Relaxed crystal structures

Hg3SO4 (P2/c), relaxed in r2SCAN+rVV10:
{"group": "P2/c", "cell": {"a": 8.447, "b": 4.281, "c": 8.505, "beta": 106.34}, "sites": [["Hg", "2a", 0, 0, 0], ["Hg", "4g", 0.2557, -0.0893, 0.8927], ["S", "2f", 0.5, 0.4329, 0.75], ["O", "4g", 0.4901, 0.2342, 0.8901], ["O", "4g", 0.3483, 0.6254, 0.6961]]}

Hg2SO4 (C2), relaxed in r2SCAN+rVV10:
{"group": "C2", "cell": {"a": 6.381, "b": 6.957, "c": 5.131, "beta": 92.72}, "sites": [["Hg", "4c", 0.8228, 0, 0.1032], ["S", "2b", 0, 0.6297, 0.5], ["O", "4c", 0.5099, 0.0049, 0.2607], ["O", "4c", 0.693, 0.2444, 0.5219]]}

Hg2SO4 (Cmme), relaxed in r2SCAN+rVV10:
{"group": "Cmme", "cell": {"a": 8.248, "b": 12.827, "c": 4.334}, "sites": [["Hg", "8j", 0.25, 0.0988, 0], ["S", "4g", 0, 0.25, 0.4375], ["O", "8m", 0, 0.1537, 0.6184], ["O", "8n", 0.1472, 0.25, 0.2309]]}

Hg3SO4 (P21/m), relaxed in r2SCAN+rVV10:
{"group": "P2_1/m", "cell": {"a": 8.581, "b": 8.191, "c": 4.422, "beta": 107.54}, "sites": [["Hg", "2a", 0, 0, 0], ["Hg", "4f", 0.2599, 1.005, 0.8174], ["S", "2e", 0.4887, 0.75, 0.5516], ["O", "4f", 0.4915, 0.8981, 0.7531], ["O", "2e", 0.3394, 0.75, 0.2832], ["O", "2e", 0.6417, 0.75, 0.4626]]}
